Relaxed structures from a DFT study of C on O's site next to interstitial Cu in SiO2 (P3221)

They can include metastable forms, forms that only their symmetry keeps from distorting, and reference structures, such as a clean host or a free molecule. Many lattices were held, and may come from another functional. Learned potentials proposed many of the starting structures, and made any amorphous part.

A supercell with the defect (1 C, 1 Cu, 95 O and 48 Si atoms, charge -1), relaxed in r2SCAN:
145
Lattice="-12.2981 4.2602 0 -2.4596 -12.7805 0 7.3788 4.2602 10.8321" pbc="T T T"
Si -3.644 -6.287 0.004
Si -6.068 -2.015 0.002
Si -1.176 -1.995 0
Si -8.548 2.285 0.016
Si -8.557 -6.2 0.059
O -4.65 -10.541 0.387
O -2.18 -6.093 0.634
O -9.567 -1.769 0.64
O -7.076 2.548 0.621
O -12.078 -6.029 0.69
O -4.622 -1.828 0.673
O -11.976 2.327 0.667
O -7.123 -5.944 0.752
Si -1.261 0.85 0.759
O -2.214 -11.291 0.888
O -12.014 -2.571 1.105
O -7.108 -2.518 1.138
O -4.66 1.705 1.055
O -4.66 -6.764 1.17
O -9.59 -6.746 1.171
O -2.139 -2.687 1.156
O -9.484 1.807 1.238
Si -1.161 -6.591 1.792
Si -11.048 -6.518 1.83
Si -8.557 -2.269 1.799
Si -3.571 -2.336 1.798
Si -6.084 1.984 1.763
Si -6.088 -6.496 1.867
Si -10.969 1.971 1.852
Cu -4.372 -9.578 1.966
O -1.596 0.472 2.313
O -6.626 0.611 2.41
O -1.665 -7.964 2.461
O -11.527 -7.915 2.473
O -6.603 -7.903 2.466
O -4.139 -3.696 2.472
O -9.082 -3.643 2.463
O -11.387 0.571 2.531
O -1.044 -5.419 2.903
O -5.971 3.078 2.943
O -10.963 -5.393 2.986
O -3.497 -1.207 2.965
O -8.474 -1.148 2.964
O 1.323 -1.121 2.982
O -5.971 -5.437 3.081
Si -2.534 -0.021 3.512
O -3.671 -9.483 3.606
Si -7.534 -8.549 3.623
Si -10.013 -4.263 3.634
Si -0.149 -4.277 3.593
Si -7.554 0.016 3.595
Si -10.044 4.29 3.631
Si -5.079 -4.222 3.667
Si -2.544 -8.404 3.781
O -3.452 1.152 4.148
O -8.493 -7.413 4.246
O -1.09 -3.099 4.175
O -6.049 -3.046 4.199
O -8.491 1.172 4.22
O 1.372 1.23 4.243
O -3.213 -7.007 4.275
O -10.928 -3.113 4.296
O -1.598 -0.578 4.713
O -9.063 -4.912 4.769
O 0.693 -4.881 4.826
O -6.615 -0.567 4.779
O -4.156 3.613 4.792
O -9.127 3.651 4.806
O -1.473 -8.961 4.888
O -4.183 -4.697 4.929
Si -1.119 -1.977 5.343
Si -8.528 -6.29 5.414
Si 1.268 -6.244 5.45
Si -6.108 -1.968 5.406
Si -3.593 2.21 5.366
Si -8.559 2.269 5.409
Si 1.352 2.345 5.424
Si -3.536 -6.06 5.513
O -7.047 -6.059 6.008
O 0.339 -1.786 6.009
O -9.565 -1.663 6.041
O -7.093 2.507 6.032
O -4.655 -1.77 6.081
O 2.827 2.442 6.07
O -2.224 2.461 6.16
O -2.155 -5.757 6.282
O -4.573 -6.759 6.545
O -7.13 -2.5 6.534
O -2.136 -2.445 6.503
O -4.663 1.641 6.454
O 0.272 -6.737 6.62
O 2.773 -2.531 6.591
O 0.316 1.839 6.564
O -7.026 5.979 6.606
Si -6.037 -6.519 7.184
Si -8.59 -2.264 7.187
Si -3.579 -2.26 7.184
Si 1.306 -2.27 7.208
Si -6.068 1.976 7.169
Si -1.134 2 7.241
Si -1.145 -6.458 7.329
Si 3.81 1.956 7.251
O 3.091 -7.901 7.722
O -3.982 -3.689 7.82
O -1.727 -7.854 7.886
O 0.761 -3.639 7.867
O -6.631 0.629 7.862
O -1.577 0.585 7.889
O 3.276 0.558 7.866
O -4.079 4.9 7.878
O -5.966 -5.35 8.297
O -5.935 3.116 8.307
O 3.825 -5.439 8.386
O -3.494 -1.151 8.363
O 1.359 -1.148 8.371
O -1.079 3.105 8.424
O 3.846 3.05 8.424
O -1.039 -5.416 8.562
Si -5.005 -4.238 8.946
Si 2.255 -8.483 9.022
Si -7.563 -0.009 9.021
Si -2.585 0.012 9.014
Si 2.307 -0.012 9.022
Si -5.07 4.289 9.005
Si -0.132 -4.2 9.09
Si -0.159 4.265 9.058
O 1.148 -7.295 9.391
O -5.858 -2.979 9.458
O 1.373 1.146 9.645
O -3.536 1.183 9.588
O -6.032 5.425 9.611
O 3.769 -3.141 9.661
O -1.051 -3.03 9.703
O -1.113 5.389 9.719
O -4.175 -4.871 10.183
O -6.638 -0.609 10.205
O 3.21 -0.639 10.207
O 0.804 3.647 10.205
O -4.174 3.651 10.198
O 0.819 -4.788 10.264
O -1.715 -0.563 10.252
C 5.709 3.894 10.407
Si 1.186 -6.312 10.662
Si -6.088 -2.03 10.747
Si -3.638 2.257 10.8

A supercell with the defect (1 Cu, 96 O and 48 Si atoms, charge +1), relaxed in r2SCAN:
145
Lattice="-12.2981 4.2602 0 -2.4596 -12.7805 0 7.3788 4.2602 10.8321" pbc="T T T"
Si -10.973 -1.988 0.013
Si -6.061 -1.954 0.029
Si -1.146 -2.019 0.044
Si -8.552 2.266 0.028
O -4.587 -10.255 0.617
O -2.146 -6.064 0.614
O -11.985 -5.999 0.578
O -7.078 -6.027 0.63
O -4.582 -1.734 0.632
O -7.067 2.493 0.62
O -9.512 -1.752 0.656
O -11.984 2.475 0.689
O -9.538 -6.847 1.076
O -2.141 -11.007 1.163
O -4.616 -6.767 1.158
O -11.974 -2.508 1.174
O -2.139 -2.534 1.211
O -7.041 -2.442 1.22
O -9.512 1.789 1.239
O -4.595 1.806 1.15
Si -10.987 -6.558 1.721
Si -3.608 -10.776 1.797
Si -6.079 -6.531 1.798
Si -1.148 -6.545 1.793
Si -3.613 -2.269 1.812
Si -8.516 -2.227 1.833
Si -6.059 2.015 1.789
Si -10.984 1.993 1.862
O -11.585 -7.918 2.35
O -6.603 -7.917 2.434
O -1.67 -7.924 2.445
O -4.154 -3.656 2.43
O -6.564 0.624 2.444
O -1.7 0.62 2.416
O -9.021 -3.618 2.472
O -11.473 0.598 2.514
O -10.855 -5.47 2.906
O -3.549 -9.675 2.979
O -6.026 -5.414 2.966
O -1.093 -5.416 2.958
O 1.354 -1.153 3.041
O -8.487 -1.089 2.997
O -3.57 -1.148 2.977
O -6.021 3.115 2.974
Si -7.534 -8.52 3.609
Si -2.627 -8.512 3.609
Si -9.963 -4.318 3.575
Si -5.092 -4.262 3.597
Si -0.153 -4.297 3.629
Si -7.505 0.036 3.609
Si -2.631 0.01 3.589
Si -10.02 4.316 3.575
O -8.478 -7.378 4.247
O -3.571 -7.352 4.215
O -10.981 -3.23 4.209
O -6.02 -3.092 4.214
O -3.556 1.156 4.245
O 1.36 1.203 4.229
O -1.056 -3.154 4.31
O -8.41 1.224 4.275
O -1.688 -0.619 4.741
O -9.009 3.775 4.733
O -1.703 -9.095 4.806
O 0.775 -4.986 4.792
O -9.052 -4.883 4.784
O -4.171 -4.863 4.784
O -6.624 -0.604 4.806
O -4.144 3.651 4.782
Si 1.212 -6.427 5.39
Si -8.532 -6.272 5.424
Si -3.636 -6.255 5.4
Si -6.072 -2.003 5.401
Si -1.178 -1.983 5.415
Si -3.613 2.268 5.418
Si 1.292 2.296 5.424
Si -8.459 2.423 5.373
O -2.165 -6.022 6.029
O -7.073 -6.038 6.061
O -9.592 -1.908 6.076
O -4.627 -1.767 6.064
O 0.277 -1.679 6.06
O -2.158 2.505 6.067
O 2.758 2.521 6.062
O -7.049 2.618 6.096
Cu 2.765 -4.259 6.176
O 2.748 -2.37 6.518
O 0.247 -6.899 6.573
O -4.612 -6.777 6.579
O -7.08 -2.552 6.55
O -2.162 -2.479 6.592
O -4.621 1.755 6.579
O 0.303 1.768 6.59
O -7.082 6.02 6.589
Si -6.072 -6.545 7.225
Si -1.2 -6.545 7.213
Si -3.625 -2.26 7.236
Si 1.261 -2.147 7.23
Si -6.062 2.018 7.242
Si -1.161 1.991 7.233
Si 3.755 2.002 7.224
Si -8.504 -2.379 7.253
O 0.848 -3.601 7.811
O -6.668 0.628 7.804
O -1.682 0.592 7.847
O -1.762 -7.882 7.894
O -9.019 -3.738 7.905
O -4.136 -3.651 7.872
O 3.226 0.613 7.855
O -4.142 4.853 7.866
O -1.031 -5.379 8.316
O 3.81 -5.431 8.336
O -6.007 -5.425 8.389
O -3.573 -1.138 8.398
O 1.349 -1.091 8.42
O -1.109 3.083 8.425
O 3.816 3.096 8.415
O -5.984 3.082 8.451
Si -5.081 -4.272 9.029
Si -0.11 -4.24 8.975
Si -7.558 -0.005 9
Si -2.622 0.005 9.027
Si 2.3 -8.562 9.077
Si 2.313 0.042 9.06
Si -5.058 4.259 9.059
Si -0.209 4.257 9.067
O -6.037 -3.125 9.647
O -1.037 -3.075 9.58
O 3.791 -3.127 9.637
O 1.392 -7.363 9.655
O -3.537 1.172 9.661
O 1.377 1.18 9.702
O -6 5.408 9.687
O -1.161 5.385 9.713
O 0.823 -4.855 10.139
O -6.617 -0.624 10.149
O -4.155 -4.875 10.209
O -1.69 -0.611 10.198
O 3.254 -0.614 10.193
O -4.117 3.67 10.233
O 0.771 3.678 10.218
O 5.681 3.627 10.259
Si 1.33 -6.233 10.813
Si -6.079 -1.998 10.807
Si -1.144 -2.006 10.791
Si 3.762 -2.013 10.821
